Relaxed structures: Fddd Sc2S3(001) on Pn-3m SiC2N4(110)

3 cells of Sc2S3(001) on 2 of SiC2N4(110), with [110] along [001]; the film is strained by +4.4% and +3.8% in the plane and −1.7% along its normal. The learned potential PET-MAD placed the film on the substrate, for up to three pairs of terminations. DFT then relaxed up to 6 Å on each side of the interface, with the rest of the substrate held and the rest of the film rigid, and the same atoms of each slab alone.

The interface (32 C, 64 N, 72 S, 48 Sc and 16 Si atoms), relaxed in r2SCAN+rVV10:
232
Lattice="6.6394 0 0 0 18.7791 0 0 0 53.76" pbc="T T F"
N 1.835 4.974 6.778
N 1.835 14.364 6.778
C 1.459 5.056 7.895
C 1.459 14.445 7.895
N 1.134 5.14 9.12
N 1.134 14.53 9.12
N 4.663 1.501 10.001
N 4.663 10.89 10.001
C 5.068 2.673 10.117
N 5.458 6.465 10.14
C 5.068 12.063 10.117
N 5.458 15.854 10.14
N 5.552 3.739 10.187
Si 6.593 5.148 10.223
N 5.552 13.129 10.187
Si 6.593 14.537 10.223
C 4.734 7.362 10.354
C 4.734 16.752 10.354
N 3.877 8.237 10.598
N 3.877 17.627 10.598
Si 3.689 0.442 10.752
Si 3.689 9.831 10.752
N 2.428 1.002 11.653
N 2.428 10.392 11.653
N 0.525 5.235 11.814
N 0.525 14.624 11.814
C 1.696 0.453 12.477
C 1.457 4.982 12.54
C 1.696 9.843 12.477
C 1.457 14.372 12.54
N 0.966 0 13.286
N 2.354 4.695 13.286
N 0.966 9.389 13.286
N 2.354 14.084 13.286
Si 0 0 14.652
N 5.674 1.366 14.652
C 4.98 2.347 14.652
N 4.286 3.329 14.652
Si 3.32 4.695 14.652
N 4.286 6.061 14.652
C 4.98 7.042 14.652
N 5.674 8.024 14.652
Si 0 9.389 14.652
N 5.674 10.755 14.652
C 4.98 11.737 14.652
N 4.286 12.718 14.652
Si 3.32 14.084 14.652
N 4.286 15.45 14.652
C 4.98 16.432 14.652
N 5.674 17.413 14.652
N 0.966 0 16.018
N 2.354 4.695 16.018
N 0.966 9.389 16.018
N 2.354 14.084 16.018
C 1.66 0 16.999
C 1.66 4.695 16.999
C 1.66 9.389 16.999
C 1.66 14.084 16.999
N 2.354 0 17.98
N 0.966 4.695 17.98
N 2.354 9.389 17.98
N 0.966 14.084 17.98
Si 3.32 0 19.346
N 4.286 1.366 19.346
C 4.98 2.347 19.346
N 5.674 3.329 19.346
Si 0 4.695 19.346
N 5.674 6.061 19.346
C 4.98 7.042 19.346
N 4.286 8.024 19.346
Si 3.32 9.389 19.346
N 4.286 10.755 19.346
C 4.98 11.737 19.346
N 5.674 12.718 19.346
Si 0 14.084 19.346
N 5.674 15.45 19.346
C 4.98 16.432 19.346
N 4.286 17.413 19.346
C 1.117 0.181 20.711
N 2.257 9.488 20.657
N 0.972 14.097 20.737
N 2.311 18.771 20.687
N 6.557 0.353 20.784
N 0.961 4.682 20.76
C 1.206 9.909 21.074
N 0.157 10.327 21.537
C 1.522 4.664 21.825
C 1.489 14.183 21.82
N 4.817 8.457 22.23
Si 5.952 0.354 22.389
N 4.974 1.742 22.59
C 4.533 7.351 22.624
N 4.951 17.804 22.562
Si 6.013 9.508 22.839
C 4.702 16.66 22.824
N 2.062 4.602 22.918
N 4.265 6.206 22.904
N 1.985 14.259 22.928
N 4.477 15.488 23.011
C 4.77 2.705 23.249
N 0.643 0.483 23.394
N 0.508 8.524 23.567
N 4.276 12.889 23.634
C 4.747 11.794 23.689
Si 3.448 5.047 23.802
N 5.183 10.659 23.828
Si 3.465 14.368 23.76
C 1.319 18.312 23.807
N 4.559 3.695 23.958
C 1.641 8.689 24.022
N 1.98 17.404 24.235
N 2.748 8.773 24.465
S 3.256 14.824 25.839
S 0.92 2.446 25.936
S 3.313 5.476 25.874
Sc 3.547 9.958 25.933
S 1.469 11.555 25.943
Sc 1.279 16.597 26.013
S 5.763 17.909 26
Sc 5.522 3.817 26.055
S 5.616 8.516 26.163
Sc 2.136 3.816 27.643
Sc 0.173 10.149 27.613
S 0.232 14.919 27.642
Sc 0.083 0.742 27.694
S 4.492 2.369 27.698
S 6.581 5.37 27.666
S 4.537 11.644 27.674
Sc 2.359 13.071 27.67
Sc 4.736 16.401 27.663
S 2.286 17.987 27.745
S 2.457 8.615 27.797
Sc 4.57 7.17 27.881
S 3.407 5.293 29.369
S 3.418 14.981 29.352
S 1.1 2.438 29.466
Sc 5.585 3.906 29.548
S 5.638 8.729 29.525
Sc 3.474 10.177 29.538
S 1.312 11.598 29.459
Sc 1.278 16.387 29.515
S 5.729 17.85 29.463
Sc 2.334 3.899 31.305
Sc 0.121 10.159 31.305
Sc 4.547 16.419 31.305
S 4.514 2.471 31.372
S 0.151 5.328 31.371
S 2.301 8.73 31.372
S 4.578 11.588 31.371
S 0.088 14.99 31.372
S 2.365 17.847 31.371
Sc 3.44 0.769 33.031
Sc 1.227 7.028 33.031
Sc 5.653 13.288 33.031
S 1.287 2.421 33.113
S 3.385 5.381 33.111
S 5.714 8.681 33.113
S 1.171 11.64 33.111
S 3.501 14.94 33.113
S 5.598 17.9 33.111
Sc 5.655 3.896 33.192
Sc 3.442 10.155 33.192
Sc 1.229 16.415 33.192
S 4.411 2.322 34.854
Sc 2.333 3.903 34.918
S 0.253 5.478 34.85
S 2.198 8.582 34.854
Sc 0.12 10.162 34.918
S 4.679 11.738 34.85
S 6.624 14.841 34.854
Sc 4.546 16.422 34.918
S 2.466 17.997 34.85
Sc 3.439 0.772 36.725
Sc 1.226 7.031 36.725
Sc 5.652 13.291 36.725
S 1.359 2.35 36.792
S 3.306 5.453 36.789
S 5.786 8.61 36.792
S 1.093 11.713 36.789
S 3.573 14.869 36.792
S 5.519 17.973 36.789
Sc 0.122 0.766 38.45
S 4.491 2.251 38.532
S 0.18 5.552 38.532
Sc 4.549 7.026 38.45
S 2.277 8.51 38.532
S 4.606 11.812 38.532
Sc 2.336 13.286 38.45
S 0.064 14.77 38.532
S 2.393 18.072 38.532
Sc 2.333 3.9 38.612
Sc 0.12 10.159 38.612
Sc 4.546 16.419 38.612
Sc 3.439 0.772 40.338
S 1.257 2.2 40.273
S 3.407 5.6 40.27
Sc 1.226 7.032 40.338
S 5.683 8.46 40.273
S 1.194 11.86 40.27
Sc 5.652 13.291 40.338
S 3.47 14.719 40.273
S 5.62 18.119 40.27
Sc 0.118 0.768 42.077
Sc 4.544 7.028 42.077
Sc 2.331 13.288 42.077
S 4.599 2.197 42.209
S 0.067 5.602 42.211
S 2.386 8.457 42.209
S 4.493 11.862 42.211
S 0.173 14.717 42.209
S 2.28 18.122 42.211
S 1.178 2.313 43.905
S 3.489 5.488 43.908
S 5.605 8.573 43.905
S 1.276 11.747 43.908
S 3.392 14.832 43.905
S 5.702 18.007 43.908
Sc 5.653 3.902 43.993
Sc 3.44 10.162 43.993
Sc 1.227 16.422 43.993
Sc 3.438 0.768 44.05
Sc 1.225 7.028 44.05
Sc 5.651 13.288 44.05
Sc 0.119 0.772 45.461
Sc 4.546 7.032 45.461
Sc 2.333 13.291 45.461
S 4.766 2.207 45.715
S 6.541 5.592 45.719
S 2.553 8.466 45.715
S 4.328 11.851 45.719
S 0.339 14.726 45.715
S 2.115 18.111 45.719

The strained slab of Fddd Sc2S3(001) alone (72 S and 48 Sc atoms), relaxed in r2SCAN+rVV10:
120
Lattice="6.6394 0 0 0 18.7791 0 0 0 33.6" pbc="T T F"
S 1.779 2.893 6.911
S 4.421 5.777 6.91
S 6.205 9.152 6.911
S 2.208 12.037 6.911
S 3.991 15.412 6.911
S 6.634 18.297 6.911
Sc 6.419 4.335 7.156
Sc 4.206 10.594 7.156
Sc 1.993 16.855 7.157
Sc 0.886 1.206 8.633
Sc 3.099 4.336 8.574
Sc 5.312 7.465 8.632
Sc 0.885 10.596 8.574
Sc 3.099 13.725 8.633
Sc 5.313 16.854 8.574
S 5.364 2.799 8.719
S 0.835 5.871 8.719
S 3.151 9.058 8.719
S 5.262 12.13 8.719
S 0.937 15.318 8.72
S 3.048 18.391 8.72
S 1.944 2.905 10.417
S 4.253 5.766 10.417
S 6.371 9.164 10.417
S 2.04 12.025 10.417
S 4.157 15.424 10.417
S 6.466 18.286 10.417
Sc 6.418 4.335 10.555
Sc 4.205 10.594 10.555
Sc 1.992 16.855 10.555
Sc 3.098 4.336 12.283
S 0.916 5.765 12.35
Sc 0.885 10.595 12.283
S 5.342 12.024 12.35
Sc 5.312 16.855 12.283
S 3.129 18.284 12.35
S 5.278 2.907 12.351
S 3.065 9.167 12.351
S 0.852 15.427 12.351
Sc 4.204 1.205 14.01
Sc 1.991 7.465 14.01
Sc 6.418 13.725 14.01
S 2.052 2.858 14.091
S 4.149 5.817 14.089
S 6.478 9.117 14.091
S 1.936 12.077 14.089
S 4.265 15.377 14.091
S 6.362 18.337 14.089
Sc 6.42 4.332 14.17
Sc 4.206 10.592 14.17
Sc 1.993 16.852 14.17
S 5.176 2.759 15.832
S 1.017 5.915 15.828
S 2.962 9.018 15.832
S 5.443 12.175 15.828
S 0.749 15.278 15.832
S 3.23 18.434 15.828
Sc 3.097 4.34 15.896
Sc 0.884 10.599 15.896
Sc 5.311 16.859 15.896
Sc 4.203 1.208 17.703
Sc 1.99 7.468 17.703
Sc 6.416 13.728 17.703
S 2.124 2.787 17.771
S 4.07 5.89 17.768
S 6.55 9.046 17.771
S 1.857 12.149 17.768
S 4.337 15.306 17.771
S 6.283 18.409 17.768
Sc 0.887 1.203 19.429
Sc 5.313 7.463 19.429
Sc 3.1 13.723 19.429
S 5.255 2.687 19.51
S 0.944 5.989 19.51
S 3.042 8.947 19.51
S 5.37 12.249 19.51
S 0.829 15.207 19.51
S 3.157 18.508 19.51
Sc 3.097 4.336 19.59
Sc 0.884 10.596 19.59
Sc 5.311 16.856 19.59
S 4.172 6.037 21.249
S 1.959 12.296 21.249
S 6.385 18.556 21.249
Sc 4.204 1.209 21.317
S 2.021 2.636 21.251
Sc 1.991 7.468 21.317
S 6.447 8.896 21.251
Sc 6.417 13.728 21.317
S 4.234 15.156 21.251
Sc 0.882 1.205 23.056
Sc 5.309 7.465 23.056
Sc 3.095 13.725 23.056
S 5.364 2.634 23.188
S 0.832 6.039 23.189
S 3.15 8.894 23.188
S 5.258 12.299 23.189
S 0.937 15.154 23.188
S 3.045 18.558 23.189
S 1.943 2.75 24.884
S 4.253 5.924 24.887
S 6.369 9.009 24.884
S 2.04 12.184 24.887
S 4.156 15.269 24.884
S 6.466 18.444 24.887
Sc 4.202 1.205 25.029
Sc 6.417 4.339 24.972
Sc 1.989 7.465 25.029
Sc 4.204 10.598 24.972
Sc 6.415 13.725 25.029
Sc 1.991 16.858 24.972
Sc 0.884 1.208 26.439
Sc 5.31 7.468 26.439
Sc 3.097 13.728 26.439
S 5.53 2.643 26.693
S 0.666 6.028 26.698
S 3.317 8.903 26.693
S 5.092 12.288 26.698
S 1.104 15.163 26.693
S 2.879 18.548 26.698
